Relaxed structures: InTiF4

In InTiF4, every Ti atom was replaced by Cr, Mn or Co. Each began in the structure of InTiF4, and the atoms and the lattice relaxed within its symmetry.

InTiF4 (P-43m), spin-polarized, relaxed in PBE (VASP):
{"group": "P-43m", "cell": {"a": 5.198}, "sites": [["F", "4e", 0.2088, 0.2088, 0.2088], ["In", "1b", 0.5, 0.5, 0.5], ["Ti", "1a", 0, 0, 0]]}

InTiF4 (P-43m), spin-polarized, relaxed in LAK (VASP):
{"group": "P-43m", "cell": {"a": 5.097}, "sites": [["F", "4e", 0.2133, 0.2133, 0.2133], ["In", "1b", 0.5, 0.5, 0.5], ["Ti", "1a", 0, 0, 0]]}

InTiF4 (P-43m), spin-polarized, relaxed in LDA (CP2K):
{"group": "P-43m", "cell": {"a": 4.974}, "sites": [["F", "4e", 0.2131, 0.2131, 0.2131], ["In", "1b", 0.5, 0.5, 0.5], ["Ti", "1a", 0, 0, 0]]}

InCrF4 (P-43m), spin-polarized, unstable to distortion according to a learned potential, relaxed in PBE (VASP):
{"group": "P-43m", "cell": {"a": 5.075}, "sites": [["Cr", "1a", 0, 0, 0], ["F", "4e", 0.2108, 0.2108, 0.2108], ["In", "1b", 0.5, 0.5, 0.5]]}

InCrF4 (P-43m), spin-polarized, unstable to distortion according to a learned potential, relaxed in LDA (CP2K):
{"group": "P-43m", "cell": {"a": 4.858}, "sites": [["Cr", "1a", 0, 0, 0], ["F", "4e", 0.2157, 0.2157, 0.2157], ["In", "1b", 0.5, 0.5, 0.5]]}

InMnF4 (P-43m), spin-polarized, not the ground state, unstable to distortion according to a learned potential, relaxed in PBE (VASP):
{"group": "P-43m", "cell": {"a": 4.844}, "sites": [["F", "4e", 0.2331, 0.2331, 0.2331], ["In", "1b", 0.5, 0.5, 0.5], ["Mn", "1a", 0, 0, 0]]}

InMnF4 (P-43m), spin-polarized, not the ground state, unstable to distortion according to a learned potential, relaxed in LDA (CP2K):
{"group": "P-43m", "cell": {"a": 4.704}, "sites": [["F", "4e", 0.2331, 0.2331, 0.2331], ["In", "1b", 0.5, 0.5, 0.5], ["Mn", "1a", 0, 0, 0]]}

InCoF4 (P-43m), spin-polarized, unstable to distortion according to a learned potential, relaxed in PBE (VASP):
{"group": "P-43m", "cell": {"a": 4.743}, "sites": [["Co", "1a", 0, 0, 0], ["F", "4e", 0.2343, 0.2343, 0.2343], ["In", "1b", 0.5, 0.5, 0.5]]}

InCoF4 (P-43m), spin-polarized, unstable to distortion according to a learned potential, relaxed in LAK (VASP):
{"group": "P-43m", "cell": {"a": 4.7}, "sites": [["Co", "1a", 0, 0, 0], ["F", "4e", 0.2367, 0.2367, 0.2367], ["In", "1b", 0.5, 0.5, 0.5]]}

InCoF4 (P-43m), held on the lattice of InTiF4, spin-polarized, relaxed in PBEsol (Quantum ESPRESSO):
{"group": "P-43m", "cell": {"a": 5.09}, "sites": [["Co", "1a", 0, 0, 0], ["F", "4e", 0.2057, 0.2057, 0.2057], ["In", "1b", 0.5, 0.5, 0.5]]}

InCoF4 (P-43m), held on the lattice of InTiF4, spin-polarized, relaxed in PBE (VASP):
{"group": "P-43m", "cell": {"a": 5.198}, "sites": [["Co", "1a", 0, 0, 0], ["F", "4e", 0.2032, 0.2032, 0.2032], ["In", "1b", 0.5, 0.5, 0.5]]}

InCoF4 (P-43m), held on the lattice of InTiF4, spin-polarized, relaxed in LDA (CP2K):
{"group": "P-43m", "cell": {"a": 4.975}, "sites": [["Co", "1a", 0, 0, 0], ["F", "4e", 0.2092, 0.2092, 0.2092], ["In", "1b", 0.5, 0.5, 0.5]]}
